Relaxed surfaces of MgZn2O3 (P63mc)

Miller indices refer to the conventional cell with roughly a = 3.2 Å, c = 15.5 Å. A slab's termination, or an adsorbate's site, needn't be the most stable one. Unless it was free, the lattice is the bulk crystal's, which may come from another functional.

A (21-30) slab (20 Mg, 60 O and 40 Zn atoms), relaxed in r2SCAN:
120
Lattice="8.6034 0 0 0 15.4757 0 0 0 24.2544" pbc="T T F"
O 1.881 1.927 7.147
O 1.89 12.293 7.146
O 1.915 7.127 7.178
Mg 2.01 0.058 7.262
Zn 2.02 5.298 7.433
O 3.745 4.552 7.55
Zn 2.081 10.458 7.461
Mg 3.635 7.774 7.595
O 3.755 9.658 7.57
O 3.743 14.857 7.584
Zn 3.448 2.713 7.771
Zn 3.508 13.026 7.766
O 7.37 1.864 8.235
O 7.372 12.364 8.242
O 7.379 7.129 8.257
Zn 0.548 2.508 8.432
Mg 0.589 7.744 8.436
Mg 7.421 15.462 8.355
O 0.632 4.501 8.534
Zn 7.496 5.305 8.513
Zn 0.603 12.894 8.47
O 0.652 14.879 8.495
O 0.639 9.722 8.552
Zn 7.505 10.527 8.565
Mg 4.348 -0.001 9.308
O 4.316 1.965 9.334
Zn 4.364 5.165 9.283
O 4.332 7.144 9.294
Zn 4.354 10.293 9.297
O 4.321 12.269 9.347
Zn 6.195 2.544 9.568
Mg 6.172 7.734 9.61
Zn 6.158 12.907 9.637
O 6.178 4.522 9.661
O 6.194 9.704 9.68
O 6.168 14.873 9.678
O 1.24 1.949 10.31
Zn 1.259 5.168 10.339
O 1.225 7.146 10.283
O 1.244 12.302 10.318
Mg 1.259 15.447 10.329
Zn 1.287 10.321 10.39
Zn 3.05 2.581 10.735
O 3.091 4.57 10.716
Mg 3.066 7.695 10.704
O 3.103 9.681 10.736
O 3.096 14.882 10.732
Zn 3.072 12.904 10.754
O 6.764 1.945 11.405
Zn 6.757 5.168 11.444
O 6.752 7.142 11.405
O 6.772 12.294 11.428
Zn 6.764 10.319 11.496
Mg 6.776 15.449 11.451
Zn 0.007 2.56 11.715
O 0.01 4.555 11.733
Mg 0.003 7.701 11.724
O 0.017 9.688 11.749
Zn 0.017 12.901 11.743
O 0.027 14.882 11.752
O 3.67 1.95 12.506
Zn 3.67 5.163 12.511
O 3.66 7.144 12.503
Zn 3.68 10.298 12.54
O 3.677 12.293 12.522
Mg 3.684 15.439 12.531
Zn 5.527 2.582 12.758
O 5.519 4.556 12.827
Mg 5.515 7.712 12.804
O 5.526 9.683 12.849
Zn 5.534 12.906 12.811
O 5.538 14.88 12.849
O 0.585 1.943 13.519
Zn 0.615 5.167 13.501
O 0.591 7.145 13.523
Zn 0.637 10.319 13.519
O 0.596 12.308 13.539
Mg 0.621 15.433 13.55
Zn 2.4 2.583 13.864
O 2.443 4.564 13.936
Mg 2.428 7.709 13.925
O 2.448 9.687 13.944
Zn 2.428 12.906 13.916
O 2.462 14.884 13.971
O 6.096 1.966 14.575
Zn 6.133 5.169 14.617
O 6.123 7.136 14.576
O 6.113 12.26 14.594
Mg 6.119 15.472 14.645
Zn 6.096 10.282 14.686
O 7.969 4.531 14.908
Mg 7.943 7.736 14.946
O 7.975 9.703 14.92
Zn 7.936 2.555 14.958
Zn 7.927 12.903 14.971
O 7.958 14.882 14.96
O 3.048 1.984 15.702
Zn 4.785 2.79 15.69
O 3.056 12.239 15.72
Zn 4.794 13.043 15.741
Mg 3.099 0.006 15.818
Zn 3.084 5.156 15.784
O 3.035 7.141 15.759
Zn 3.14 10.246 15.822
Mg 4.869 7.724 15.9
O 4.919 4.626 16.013
O 4.92 9.602 16.019
O 4.911 14.867 15.997
Zn 0.179 5.288 16.488
Zn 0.24 10.451 16.483
Mg 0.052 0.036 16.659
O 8.536 1.92 16.684
O 8.548 7.12 16.67
O 8.545 12.29 16.705
Zn 1.606 2.72 16.794
Zn 1.667 13.036 16.822
Mg 1.677 7.796 16.992
O 1.797 4.556 17.108
O 1.807 9.665 17.108
O 1.772 14.864 17.077

A (20-21) slab (16 Mg, 48 O and 32 Zn atoms), relaxed in r2SCAN with the first 39 atoms held:
96
Lattice="3.2518 0 0 1.6259 31.0792 0 0 0 26.2369" pbc="T T F"
O 3.252 22.199 10.9
Zn 1.626 12.436 10.954
O 1.626 14.408 11.134
Zn 3.252 25.355 11.187
Zn 1.626 17.564 11.421
O 3.252 27.33 11.367
O 1.626 19.539 11.601
Mg 3.252 30.468 11.652
O 1.626 1.363 11.832
Mg 1.626 22.677 11.886
Zn 1.626 4.56 12.123
O 1.626 24.651 12.066
O 1.626 6.532 12.302
Zn 1.626 27.848 12.356
O 1.626 29.82 12.536
Zn 1.626 9.688 12.589
Zn 3.252 1.897 12.823
O 1.626 11.663 12.769
O 3.252 3.872 13.003
Mg 1.626 14.801 13.055
O 1.626 16.775 13.234
Mg 3.252 7.01 13.288
O 3.252 8.983 13.468
Zn 1.626 19.972 13.525
O 1.626 21.944 13.704
Zn 3.252 12.181 13.759
O 3.252 14.153 13.938
Zn 1.626 25.1 13.992
Zn 3.252 17.309 14.225
O 1.626 27.075 14.171
O 3.252 19.284 14.405
Mg 1.626 30.213 14.457
O 3.252 1.107 14.636
Mg 3.252 22.422 14.691
Zn 3.252 4.305 14.927
O 3.252 24.395 14.87
O 3.252 6.277 15.107
Zn 3.252 27.593 15.161
O 3.252 29.565 15.34
O 1.626 12.965 7.082
Mg 1.626 15.052 7.538
O 1.626 17.016 7.641
Zn 3.252 12.765 7.934
Zn 1.626 20.463 8.242
O 1.626 22.317 8.186
Zn 3.252 17.562 8.446
O 3.252 14.713 8.477
O 1.626 27.603 8.582
Zn 1.626 25.742 8.697
O 3.252 19.61 8.786
Mg 3.252 22.875 8.997
Mg 1.626 30.757 9.001
O 3.252 1.549 9.053
O 3.252 24.879 9.223
Zn 3.252 28.075 9.491
Zn 3.252 4.882 9.611
O 3.252 6.721 9.573
O 3.252 30.052 9.71
Zn 1.626 2.072 9.903
O 3.252 11.886 9.931
Zn 3.252 10.034 10.062
O 1.626 4.051 10.19
Mg 3.252 15.126 10.3
Mg 1.626 7.241 10.403
O 3.252 17.063 10.506
O 1.626 9.207 10.647
Zn 3.252 20.197 10.709
Zn 3.252 9.351 15.417
Zn 1.626 1.647 15.551
O 3.252 11.301 15.594
O 1.626 3.618 15.804
Mg 3.252 14.584 15.925
Mg 1.626 6.719 16.066
O 3.252 16.541 16.104
Zn 1.626 12.107 16.249
O 1.626 8.692 16.333
Zn 3.252 19.736 16.367
O 3.252 21.702 16.54
O 1.626 13.88 16.648
Zn 1.626 17.335 16.746
Zn 3.252 24.792 16.882
O 3.252 26.795 16.996
O 1.626 19.123 17.213
Mg 1.626 22.293 17.345
Mg 3.252 30 17.326
O 1.626 0.929 17.464
O 1.626 24.136 17.649
Zn 1.626 4.002 17.743
Zn 1.626 27.538 17.677
O 1.626 5.993 17.908
O 1.626 29.344 18.063
Zn 3.252 1.667 18.154
Zn 1.626 8.71 18.295
O 3.252 3.493 18.652
Mg 3.252 6.334 18.829
O 3.252 8.24 19.101
